Relaxed structures from a DFT study of these cases:
- tricarbonyl(2,3-dimethylbutadiene)ruthenium adsorbed on a full inhibitor layer of acetic acid (bound by AcOH → C2H3O2* + ½ H2; 6.7 per nm²) on bare Cu(111)
- the reaction [C2H3O2]* + Ru(dmbd)(CO)3 → [C2H3O2]Ru(dmbd)(CO)2* + CO (Ru(dmbd)(CO)3 = tricarbonyl(2,3-dimethylbutadiene)ruthenium) at a full inhibitor layer of acetic acid (bound by AcOH → C2H3O2* + ½ H2; 6.7 per nm²) on bare Cu(111)
- the reaction Ru(dmbd)(CO)3 → Ru(dmbd)(CO)2* + CO* (Ru(dmbd)(CO)3 = tricarbonyl(2,3-dimethylbutadiene)ruthenium) at a full inhibitor layer of acetic acid (bound by AcOH → C2H3O2* + ½ H2; 6.7 per nm²) on bare Cu(111)
- tricarbonyl(2,3-dimethylbutadiene)ruthenium adsorbed on a full inhibitor layer of acetic acid (bound by AcOH → C2H3O2* + ½ H2; 6.7 per nm²), less one molecule per cell, on bare Cu(111)
- the reaction [C2H3O2]* + Ru(dmbd)(CO)3 → [C2H3O2]Ru(dmbd)(CO)2* + CO (Ru(dmbd)(CO)3 = tricarbonyl(2,3-dimethylbutadiene)ruthenium) at a full inhibitor layer of acetic acid (bound by AcOH → C2H3O2* + ½ H2; 6.7 per nm²), less one molecule per cell, on bare Cu(111)
- the reaction Ru(dmbd)(CO)3 → Ru(dmbd)(CO)2* + CO* (Ru(dmbd)(CO)3 = tricarbonyl(2,3-dimethylbutadiene)ruthenium) at a full inhibitor layer of acetic acid (bound by AcOH → C2H3O2* + ½ H2; 6.7 per nm²), less one molecule per cell, on bare Cu(111)

They can include metastable forms and reference structures, such as a clean host or a free molecule. Learned potentials proposed many of the starting structures, and made any amorphous part.

A slab (C27Cu108H37O21Ru), relaxed in r2SCAN+rVV10 with the first 54 atoms held:
194
Lattice="13.0813 0 0 -6.5407 11.3288 0 0 0 30" pbc="T T F"
Cu 2.907 0 6
Cu 7.267 0 6
Cu 11.628 0 6
Cu 0.727 1.259 6
Cu 5.087 1.259 6
Cu 9.448 1.259 6
Cu -1.454 2.518 6
Cu 2.907 2.518 6
Cu 7.267 2.518 6
Cu 0.727 3.776 6
Cu 5.087 3.776 6
Cu 9.448 3.776 6
Cu -1.454 5.035 6
Cu 2.907 5.035 6
Cu 7.267 5.035 6
Cu -3.634 6.294 6
Cu 0.727 6.294 6
Cu 5.087 6.294 6
Cu -1.454 7.553 6
Cu 2.907 7.553 6
Cu 7.267 7.553 6
Cu -3.634 8.811 6
Cu 0.727 8.811 6
Cu 5.087 8.811 6
Cu -5.814 10.07 6
Cu -1.453 10.07 6
Cu 2.907 10.07 6
Cu 1.454 0 8.056
Cu 5.814 0 8.056
Cu 10.174 0 8.056
Cu -0.727 1.259 8.056
Cu 3.634 1.259 8.056
Cu 7.994 1.259 8.056
Cu 1.454 2.518 8.056
Cu 5.814 2.518 8.056
Cu 10.174 2.518 8.056
Cu -0.727 3.776 8.056
Cu 3.634 3.776 8.056
Cu 7.994 3.776 8.056
Cu -2.907 5.035 8.056
Cu 1.454 5.035 8.056
Cu 5.814 5.035 8.056
Cu -0.727 6.294 8.056
Cu 3.634 6.294 8.056
Cu 7.994 6.294 8.056
Cu -2.907 7.553 8.056
Cu 1.454 7.553 8.056
Cu 5.814 7.553 8.056
Cu -5.087 8.811 8.056
Cu -0.727 8.811 8.056
Cu 3.634 8.811 8.056
Cu -2.907 10.07 8.056
Cu 1.454 10.07 8.056
Cu 5.814 10.07 8.056
Cu 13.044 0.015 10.119
Cu 6.526 1.235 10.079
Cu 10.879 1.265 10.149
Cu 4.328 2.491 10.096
Cu 8.741 2.503 10.087
Cu 2.153 3.743 10.079
Cu -2.149 3.761 10.124
Cu 6.553 3.761 10.064
Cu -0.017 4.988 10.089
Cu 4.368 5.044 10.064
Cu -2.203 6.28 10.141
Cu 2.185 6.295 10.063
Cu 6.542 6.263 10.138
Cu -0.037 7.523 10.059
Cu 8.718 7.517 10.091
Cu -2.2 8.802 10.146
Cu 2.204 8.791 10.086
Cu 6.518 8.796 10.087
Cu -0.02 10.05 10.054
Cu -4.374 10.058 10.091
Cu -2.201 11.323 10.122
Cu 2.175 11.297 10.126
Cu 2.154 1.248 10.158
Cu -0.027 2.472 10.168
Cu 8.731 5.003 10.166
Cu 4.371 7.544 10.191
Cu 4.344 10.064 10.153
Cu 7.263 2.494 12.04
Cu 5.091 3.781 12.009
Cu 2.924 5.026 12.011
Cu 0.743 6.264 12.023
Cu 0.711 8.748 11.993
Cu 7.224 10.078 12.048
Cu 11.57 0.044 12.148
Cu 9.344 1.189 12.131
Cu 5.082 1.322 12.138
Cu 9.577 3.696 12.124
Cu 0.703 3.752 12.104
Cu 7.246 7.536 12.079
Cu -3.655 8.783 12.123
Cu -1.46 10.059 12.141
Cu -3.624 11.292 12.146
Cu 0.662 11.253 12.083
Cu 0.733 1.207 12.242
Cu 2.905 2.546 12.172
Cu 7.285 4.956 12.182
Cu -1.42 5.088 12.153
Cu 9.434 6.24 12.202
Cu 5.099 6.256 12.235
Cu 2.883 7.487 12.185
Cu -1.436 7.575 12.174
Cu 5.094 8.81 12.212
Cu 2.84 9.996 12.202
O -4.823 8.414 13.807
O -0.456 10.613 13.876
O 8.651 1.526 14.024
O 10.166 3.153 14.039
O 11.359 0.043 14.093
O 5.405 1.404 14.12
O 2.933 3.188 14.106
O 0.765 3.725 14.101
O 6.923 4.505 14.093
O 2.372 7.475 14.116
O 5.303 9.175 14.148
O 2.376 9.721 14.148
O -3.615 11.19 14.11
O 0.943 0.907 14.231
O -1.312 5.395 14.214
O 5.166 5.903 14.199
O 9.129 6.4 14.229
O -1.305 7.619 14.179
C 5.799 0.311 14.584
C 9.276 2.429 14.622
C 8.539 7.438 14.594
C 1.971 0.385 14.743
C 1.917 3.663 14.661
C 5.962 5.065 14.702
C 2.196 8.593 14.683
C 4.993 10.274 14.69
C -1.351 6.537 14.795
Cu -1.142 3.616 15.027
H 2.422 5.318 15.821
C 2.079 4.294 16.011
C 8.082 7.595 16.015
H 6.999 7.745 16.003
H 0.576 8.611 16.014
C 6 0.169 16.064
C 8.946 2.69 16.062
H 5.321 3.647 16.115
C 5.743 4.656 16.135
C 1.665 8.568 16.092
H 7.073 0.073 16.244
H 7.882 2.52 16.211
C 4.836 10.275 16.188
C 2.069 0.382 16.25
H 9.208 3.709 16.338
C -1.438 6.546 16.293
H -4.552 8.498 16.437
H -1.016 10.578 16.409
C -0.938 2.66 16.475
H 4.017 10.935 16.47
H 3.049 0.039 16.572
H 5.608 1.031 16.6
H 1.875 1.382 16.639
H 2.841 3.784 16.596
H 1.138 4.341 16.555
H 5.048 5.33 16.632
H -2.188 5.826 16.624
H 8.343 6.728 16.618
H 1.944 7.649 16.605
H 4.663 9.265 16.557
H 5.75 10.667 16.637
H 9.493 1.99 16.699
H 6.69 4.616 16.671
H -0.475 6.246 16.713
H -1.687 7.541 16.655
H 1.998 9.439 16.652
H -5.238 11.048 16.658
O -0.804 1.873 17.31
O 9.546 4.671 18.859
C 10.545 4.108 18.984
C 0.191 4.738 19.042
H 6.579 11.021 18.985
O 0.86 5.677 19.07
H 4.833 11.169 19.213
Ru -0.907 3.234 19.316
H 1.439 1.482 19.446
C 5.8 11.251 19.71
C 0.726 1.961 20.109
C -0.509 1.271 20.325
H 9.861 0.669 20.489
H 5.836 10.485 20.49
H 1.179 2.54 20.905
C 11.527 1.97 20.984
C 10.176 1.379 21.253
H 9.423 2.165 21.321
C -1.22 3.33 21.383
H -2.045 3.933 21.75
H -0.294 3.515 21.92
H 10.182 0.85 22.212

A slab (C27Cu108H37O21Ru), relaxed in r2SCAN+rVV10 with the first 54 atoms held:
194
Lattice="13.0813 0 0 -6.5407 11.3288 0 0 0 30" pbc="T T F"
Cu 2.907 0 6
Cu 7.267 0 6
Cu 11.628 0 6
Cu 0.727 1.259 6
Cu 5.087 1.259 6
Cu 9.448 1.259 6
Cu -1.454 2.518 6
Cu 2.907 2.518 6
Cu 7.267 2.518 6
Cu 0.727 3.776 6
Cu 5.087 3.776 6
Cu 9.448 3.776 6
Cu -1.454 5.035 6
Cu 2.907 5.035 6
Cu 7.267 5.035 6
Cu -3.634 6.294 6
Cu 0.727 6.294 6
Cu 5.087 6.294 6
Cu -1.454 7.553 6
Cu 2.907 7.553 6
Cu 7.267 7.553 6
Cu -3.634 8.811 6
Cu 0.727 8.811 6
Cu 5.087 8.811 6
Cu -5.814 10.07 6
Cu -1.453 10.07 6
Cu 2.907 10.07 6
Cu 1.454 0 8.056
Cu 5.814 0 8.056
Cu 10.174 0 8.056
Cu -0.727 1.259 8.056
Cu 3.634 1.259 8.056
Cu 7.994 1.259 8.056
Cu 1.454 2.518 8.056
Cu 5.814 2.518 8.056
Cu 10.174 2.518 8.056
Cu -0.727 3.776 8.056
Cu 3.634 3.776 8.056
Cu 7.994 3.776 8.056
Cu -2.907 5.035 8.056
Cu 1.454 5.035 8.056
Cu 5.814 5.035 8.056
Cu -0.727 6.294 8.056
Cu 3.634 6.294 8.056
Cu 7.994 6.294 8.056
Cu -2.907 7.553 8.056
Cu 1.454 7.553 8.056
Cu 5.814 7.553 8.056
Cu -5.087 8.811 8.056
Cu -0.727 8.811 8.056
Cu 3.634 8.811 8.056
Cu -2.907 10.07 8.056
Cu 1.454 10.07 8.056
Cu 5.814 10.07 8.056
Cu 2.174 1.227 10.111
Cu 6.505 1.237 10.065
Cu 10.892 1.226 10.139
Cu 0.008 2.513 10.122
Cu 8.738 2.499 10.087
Cu 2.155 3.751 10.136
Cu 6.504 3.762 10.065
Cu 10.889 3.781 10.144
Cu -0.017 5.028 10.141
Cu 4.333 5.007 10.146
Cu 8.711 4.999 10.089
Cu -2.199 6.269 10.086
Cu 6.52 6.276 10.08
Cu -4.358 7.548 10.077
Cu 0.019 7.544 10.077
Cu 4.344 7.504 10.105
Cu -2.197 8.825 10.103
Cu 2.194 8.776 10.084
Cu 6.552 8.795 10.084
Cu -4.382 10.049 10.146
Cu -0.007 10.046 10.082
Cu 4.355 10.069 10.093
Cu -2.193 11.317 10.134
Cu 2.182 11.324 10.089
Cu 4.337 2.498 10.179
Cu 2.168 6.266 10.162
Cu 6.535 11.321 10.15
Cu 7.262 0.023 12.04
Cu 7.244 2.492 12.001
Cu -1.449 7.551 12.007
Cu 5.087 8.781 12.02
Cu 11.606 2.499 12.098
Cu 7.244 4.961 12.051
Cu 9.418 6.259 12.068
Cu 7.257 7.524 12.076
Cu 0.757 8.815 12.092
Cu 2.928 10.058 12.078
Cu -3.625 11.246 12.14
Cu 5.106 1.229 12.205
Cu 9.433 1.246 12.187
Cu 0.702 1.254 12.164
Cu 2.878 2.461 12.172
Cu 5.097 3.737 12.197
Cu 9.427 3.735 12.197
Cu 0.629 3.801 12.192
Cu -1.528 5.045 12.219
Cu 2.874 4.974 12.176
Cu 0.697 6.329 12.167
Cu 5.115 6.276 12.161
Cu 2.959 7.51 12.19
Cu -3.586 8.762 12.174
Cu -1.399 10.031 12.157
Cu 7.24 10.026 12.181
Cu 5.072 11.323 12.232
O 8.221 6.632 13.727
O 1.798 9.676 13.752
O 1.766 1.789 13.896
O 0.138 6.981 13.998
O 5.417 1.018 14.149
O 8.88 1.361 14.093
O 8.967 3.608 14.13
O 5.474 3.967 14.12
O 0.58 4.153 14.146
O 2.722 4.817 14.116
O -1.774 5.806 14.093
O 5.336 6.209 14.112
O 6.828 9.61 14.08
O -1.074 10.101 14.102
O -3.724 11.169 14.129
O 2.967 7.823 14.191
O -3.563 8.396 14.164
O 4.967 10.862 14.187
C -4.317 7.478 14.536
C 2.263 0.845 14.609
C 8.653 2.486 14.628
C -0.924 6.599 14.585
C 2.317 8.82 14.561
C 1.637 4.55 14.703
C 5.374 5.091 14.692
C 5.797 10.044 14.675
C -1.092 11.209 14.702
H 6.812 2.495 15.596
H -1.32 8.272 15.774
C 7.863 2.492 15.903
C -1.176 7.201 15.937
H 5.128 8.469 15.885
C 8.421 7.297 15.98
C 2.083 9.081 16.015
C 5.532 9.475 16.04
C 2.173 1.004 16.096
H -0.751 2.492 16.086
H 7.335 7.328 16.066
C 1.628 4.758 16.191
C 5.333 5.094 16.197
H 1.022 8.921 16.209
H 2.305 10.127 16.229
C -1.058 11.173 16.208
H 11.284 1.025 16.282
H 10.168 4.465 16.306
H 8.745 6.304 16.299
H 1.179 1.347 16.381
H 2.886 1.776 16.399
H 1.83 5.814 16.389
H -2.057 6.78 16.407
H 8.059 1.596 16.488
H 8.059 3.392 16.481
H 4.716 5.919 16.55
H -0.05 10.905 16.531
H 2.416 0.072 16.6
H 5.227 0.813 16.628
H 4.955 4.144 16.569
H 0.676 4.471 16.625
H 6.348 5.232 16.578
H -0.305 7.061 16.577
H -4.207 8.069 16.597
H 2.678 8.42 16.642
H 6.459 9.389 16.601
H 4.81 10.071 16.591
H -1.744 10.407 16.57
C 11.626 1.957 16.718
H 2.43 4.185 16.655
H -1.357 4.622 17.074
C -2.371 4.258 17.236
C 10.72 2.781 17.466
H 10.122 0.117 17.596
H 10.262 4.826 18.051
C 9.899 2.122 18.427
C 10.057 0.694 18.509
C 0.051 0.105 18.785
H 7.973 2.943 18.841
O -5.812 10.509 18.752
Ru 12.005 1.644 18.891
C 0.3 2.956 19.071
O 1.126 3.739 19.213
H 9.534 0.193 19.317
C 8.945 2.842 19.334
H 9.288 3.837 19.611
H 8.786 2.269 20.247
C 11.722 1.616 20.778
O 11.504 1.584 21.903

A slab (C27Cu108H37O21Ru), relaxed in r2SCAN+rVV10 with the first 54 atoms held:
194
Lattice="13.0813 0 0 -6.5407 11.3288 0 0 0 30" pbc="T T F"
Cu 2.907 0 6
Cu 7.267 0 6
Cu 11.628 0 6
Cu 0.727 1.259 6
Cu 5.087 1.259 6
Cu 9.448 1.259 6
Cu -1.454 2.518 6
Cu 2.907 2.518 6
Cu 7.267 2.518 6
Cu 0.727 3.776 6
Cu 5.087 3.776 6
Cu 9.448 3.776 6
Cu -1.454 5.035 6
Cu 2.907 5.035 6
Cu 7.267 5.035 6
Cu -3.634 6.294 6
Cu 0.727 6.294 6
Cu 5.087 6.294 6
Cu -1.454 7.553 6
Cu 2.907 7.553 6
Cu 7.267 7.553 6
Cu -3.634 8.811 6
Cu 0.727 8.811 6
Cu 5.087 8.811 6
Cu -5.814 10.07 6
Cu -1.453 10.07 6
Cu 2.907 10.07 6
Cu 1.454 0 8.056
Cu 5.814 0 8.056
Cu 10.174 0 8.056
Cu -0.727 1.259 8.056
Cu 3.634 1.259 8.056
Cu 7.994 1.259 8.056
Cu 1.454 2.518 8.056
Cu 5.814 2.518 8.056
Cu 10.174 2.518 8.056
Cu -0.727 3.776 8.056
Cu 3.634 3.776 8.056
Cu 7.994 3.776 8.056
Cu -2.907 5.035 8.056
Cu 1.454 5.035 8.056
Cu 5.814 5.035 8.056
Cu -0.727 6.294 8.056
Cu 3.634 6.294 8.056
Cu 7.994 6.294 8.056
Cu -2.907 7.553 8.056
Cu 1.454 7.553 8.056
Cu 5.814 7.553 8.056
Cu -5.087 8.811 8.056
Cu -0.727 8.811 8.056
Cu 3.634 8.811 8.056
Cu -2.907 10.07 8.056
Cu 1.454 10.07 8.056
Cu 5.814 10.07 8.056
Cu 6.504 1.244 10.075
Cu 10.921 1.221 10.096
Cu 0.012 2.507 10.131
Cu 4.336 2.49 10.139
Cu 8.728 2.512 10.08
Cu 2.156 3.744 10.092
Cu 6.535 3.748 10.063
Cu 10.887 3.774 10.123
Cu -0.021 5.018 10.13
Cu 4.361 5.017 10.083
Cu 8.712 5.007 10.119
Cu -2.196 6.284 10.108
Cu 2.149 6.286 10.109
Cu 6.532 6.273 10.109
Cu 4.35 7.506 10.105
Cu -4.356 7.554 10.097
Cu 0.002 7.552 10.084
Cu -2.195 8.816 10.132
Cu 2.189 8.784 10.091
Cu 6.558 8.792 10.096
Cu -0.026 10.051 10.083
Cu 4.345 10.058 10.096
Cu 2.172 11.299 10.071
Cu 2.167 1.247 10.156
Cu -4.375 10.06 10.176
Cu -2.213 11.32 10.151
Cu 6.54 11.307 10.151
Cu 7.279 0.024 12.05
Cu 2.903 5.036 12.027
Cu 5.074 8.766 12.026
Cu 9.444 1.222 12.058
Cu 7.295 2.45 12.068
Cu 11.604 2.477 12.087
Cu 5.086 3.756 12.081
Cu 7.263 4.946 12.094
Cu 0.722 6.308 12.145
Cu 9.422 6.258 12.106
Cu 7.255 7.512 12.111
Cu -1.425 7.557 12.082
Cu 0.748 8.847 12.087
Cu 2.893 10.056 12.131
Cu 2.873 0.005 12.21
Cu 0.672 1.254 12.186
Cu 5.115 1.256 12.188
Cu 2.901 2.546 12.188
Cu 9.449 3.681 12.207
Cu 0.689 3.788 12.182
Cu -1.513 5.005 12.167
Cu 5.069 6.289 12.202
Cu 2.924 7.511 12.166
Cu -3.584 8.796 12.194
Cu 7.232 10.008 12.203
Cu -1.418 10.073 12.163
Cu 5.033 11.292 12.203
O 6.224 4.125 13.713
O 8.208 6.724 13.777
O -0.214 7.112 13.832
O 1.799 9.614 13.84
O 3.06 3.275 14.046
O 5.418 1.115 14.126
O 0.725 1.228 14.137
O 9.116 3.677 14.101
O 1.048 4.268 14.083
O -1.666 5.442 14.11
O 6.781 9.565 14.104
O -1.162 10.197 14.088
O 4.825 10.662 14.103
O 2.681 0.13 14.154
O 5.232 6.06 14.214
O 2.799 7.641 14.163
O -3.522 8.458 14.17
H 10.717 1.631 14.637
H -1.298 3.048 14.618
C 2.158 3.968 14.612
C 5.808 5.007 14.562
C -0.972 6.378 14.568
C -4.266 7.541 14.576
C 2.206 8.655 14.592
C 1.707 0.691 14.725
C 5.708 9.945 14.658
C -1.174 11.311 14.686
C 10.961 2.563 15.156
C 9.774 3.481 15.178
H 2.863 5.535 15.801
C 2.46 4.53 15.968
C 6.074 4.686 15.991
C -1.036 6.703 16.023
C 8.6 7.313 16.033
H 5.11 8.408 15.963
H 7.16 4.631 16.128
H -1.296 7.759 16.127
C 1.92 8.791 16.053
C 5.443 9.448 16.05
C 1.722 0.737 16.228
H 11.312 2.338 16.163
H 5.682 3.687 16.193
O 9.399 4.044 16.235
H 7.528 7.35 16.234
H 0.837 8.824 16.175
C -1.253 11.262 16.185
H 8.932 6.301 16.282
H 2.316 9.74 16.414
H 2.567 1.352 16.544
H 3.213 3.935 16.478
H -1.763 6.074 16.532
H -0.05 6.551 16.466
H 4.666 10.031 16.535
H -2.167 10.731 16.455
H 5.289 0.93 16.618
H 0.799 1.16 16.619
H 7.966 1.58 16.563
H 1.557 4.604 16.568
H -3.956 8.049 16.636
H 2.335 7.962 16.622
H 6.356 9.459 16.643
H -0.412 10.69 16.575
H -4.657 11.062 16.624
H 5.635 5.418 16.664
H 9.486 0.701 16.781
C 8.59 1.058 17.292
H 8.028 0.184 17.636
H 11.248 0.535 17.905
H 7.192 3.202 18.104
C -1.215 4.02 18.163
O -0.055 4.078 18.165
Ru 10.024 3.841 18.345
C 8.889 1.939 18.468
C 8.013 3.03 18.791
C 9.686 5.603 18.903
C 11.123 0.764 18.964
O 2.91 2.68 19.104
C 10.092 1.827 19.211
H 12.09 1.075 19.359
O -3.582 6.638 19.383
C 2.016 2.112 19.485
H 4.303 11.164 19.474
H 7.784 3.256 19.826
C 10.29 2.864 20.212
H 11.267 2.879 20.685
H 9.485 3.087 20.906

A slab (C26Cu108H37O20Ru), relaxed in r2SCAN+rVV10 with the first 54 atoms held:
192
Lattice="13.0813 0 0 -6.5407 11.3288 0 0 0 30" pbc="T T F"
Cu 2.907 0 6
Cu 7.267 0 6
Cu 11.628 0 6
Cu 0.727 1.259 6
Cu 5.087 1.259 6
Cu 9.448 1.259 6
Cu -1.454 2.518 6
Cu 2.907 2.518 6
Cu 7.267 2.518 6
Cu 0.727 3.776 6
Cu 5.087 3.776 6
Cu 9.448 3.776 6
Cu -1.454 5.035 6
Cu 2.907 5.035 6
Cu 7.267 5.035 6
Cu -3.634 6.294 6
Cu 0.727 6.294 6
Cu 5.087 6.294 6
Cu -1.454 7.553 6
Cu 2.907 7.553 6
Cu 7.267 7.553 6
Cu -3.634 8.811 6
Cu 0.727 8.811 6
Cu 5.087 8.811 6
Cu -5.814 10.07 6
Cu -1.453 10.07 6
Cu 2.907 10.07 6
Cu 1.454 0 8.056
Cu 5.814 0 8.056
Cu 10.174 0 8.056
Cu -0.727 1.259 8.056
Cu 3.634 1.259 8.056
Cu 7.994 1.259 8.056
Cu 1.454 2.518 8.056
Cu 5.814 2.518 8.056
Cu 10.174 2.518 8.056
Cu -0.727 3.776 8.056
Cu 3.634 3.776 8.056
Cu 7.994 3.776 8.056
Cu -2.907 5.035 8.056
Cu 1.454 5.035 8.056
Cu 5.814 5.035 8.056
Cu -0.727 6.294 8.056
Cu 3.634 6.294 8.056
Cu 7.994 6.294 8.056
Cu -2.907 7.553 8.056
Cu 1.454 7.553 8.056
Cu 5.814 7.553 8.056
Cu -5.087 8.811 8.056
Cu -0.727 8.811 8.056
Cu 3.634 8.811 8.056
Cu -2.907 10.07 8.056
Cu 1.454 10.07 8.056
Cu 5.814 10.07 8.056
Cu 6.505 1.244 10.075
Cu 10.922 1.221 10.097
Cu 0.012 2.506 10.132
Cu 4.336 2.49 10.139
Cu 8.728 2.512 10.079
Cu 2.156 3.745 10.092
Cu 6.535 3.748 10.063
Cu 10.888 3.774 10.124
Cu -0.021 5.019 10.131
Cu 4.36 5.017 10.083
Cu 8.712 5.007 10.119
Cu -2.196 6.284 10.107
Cu 2.148 6.286 10.109
Cu 6.532 6.272 10.11
Cu 4.35 7.506 10.105
Cu -4.356 7.554 10.097
Cu 0.002 7.553 10.084
Cu -2.195 8.817 10.132
Cu 2.188 8.784 10.09
Cu 6.558 8.792 10.096
Cu -0.026 10.051 10.083
Cu 4.345 10.058 10.096
Cu 2.172 11.299 10.07
Cu 2.167 1.248 10.157
Cu -4.375 10.061 10.177
Cu -2.213 11.32 10.152
Cu 6.54 11.307 10.153
Cu 7.28 0.024 12.049
Cu 2.903 5.036 12.027
Cu 5.075 8.766 12.026
Cu 9.445 1.222 12.058
Cu 7.295 2.449 12.068
Cu 11.605 2.477 12.088
Cu 5.086 3.757 12.079
Cu 7.263 4.945 12.096
Cu 0.721 6.309 12.146
Cu 9.422 6.258 12.106
Cu 7.254 7.512 12.11
Cu -1.427 7.559 12.079
Cu 0.748 8.847 12.088
Cu 2.894 10.057 12.129
Cu 2.874 0.006 12.212
Cu 0.674 1.255 12.19
Cu 5.115 1.257 12.187
Cu 2.901 2.547 12.189
Cu 9.45 3.68 12.208
Cu 0.688 3.788 12.18
Cu -1.514 5.006 12.168
Cu 5.069 6.289 12.201
Cu 2.925 7.511 12.165
Cu -3.585 8.796 12.196
Cu 7.232 10.008 12.204
Cu -1.418 10.074 12.164
Cu 5.033 11.292 12.204
O 6.222 4.125 13.711
O 8.206 6.721 13.775
O -0.201 7.108 13.828
O 1.801 9.616 13.839
O 3.061 3.279 14.048
O 5.423 1.12 14.124
O 0.729 1.226 14.142
O 9.121 3.674 14.102
O 1.046 4.266 14.081
O -1.669 5.451 14.111
O 6.781 9.565 14.106
O -1.158 10.202 14.09
O 4.826 10.666 14.107
O 2.685 0.129 14.157
O 5.224 6.058 14.213
O 2.804 7.643 14.165
O -3.524 8.454 14.172
H -1.296 3.062 14.617
C 2.156 3.969 14.613
C 5.799 5.004 14.561
C -0.971 6.386 14.565
C -4.27 7.538 14.577
C 2.207 8.657 14.592
C 1.708 0.682 14.73
H 10.731 1.637 14.662
C 5.709 9.948 14.661
C -1.163 11.317 14.686
C 10.971 2.577 15.166
C 9.775 3.486 15.182
H 2.859 5.531 15.809
C 2.45 4.527 15.971
C 6.057 4.678 15.989
C -1.043 6.726 16.016
C 8.59 7.31 16.033
H 5.1 8.422 15.975
H 7.142 4.646 16.139
H -1.3 7.784 16.109
C 1.92 8.796 16.051
C 5.448 9.457 16.056
C 1.712 0.706 16.233
H 11.327 2.367 16.174
H 5.685 3.67 16.18
O 9.393 4.048 16.237
H 7.518 7.343 16.229
H 0.837 8.818 16.176
C -1.228 11.272 16.186
H 8.925 6.3 16.285
H 2.308 9.751 16.403
H 3.198 3.93 16.487
H -1.776 6.105 16.525
H -0.061 6.575 16.467
H 4.682 10.053 16.545
H -2.139 10.741 16.465
H 5.316 0.941 16.616
H 0.78 1.108 16.624
H 2.544 1.328 16.571
H 8.002 1.563 16.574
H 1.543 4.605 16.564
H -3.972 8.049 16.637
H 2.344 7.974 16.623
H 6.366 9.458 16.642
H -0.383 10.702 16.571
H -4.655 11.026 16.612
H 5.591 5.397 16.66
H 9.533 0.707 16.801
C 8.633 1.058 17.308
H 8.083 0.181 17.663
H 11.282 0.559 17.935
H 7.21 3.191 18.096
C -1.205 4.05 18.168
O -0.045 4.102 18.17
Ru 10.032 3.869 18.348
C 8.92 1.954 18.476
C 8.028 3.033 18.789
C 9.694 5.64 18.878
C 11.168 0.815 18.989
C 10.12 1.862 19.226
O -3.573 6.688 19.331
H 12.134 1.16 19.358
H 4.383 11.223 19.53
H 7.793 3.263 19.821
C 10.299 2.904 20.222
H 11.272 2.936 20.701
H 9.487 3.123 20.91
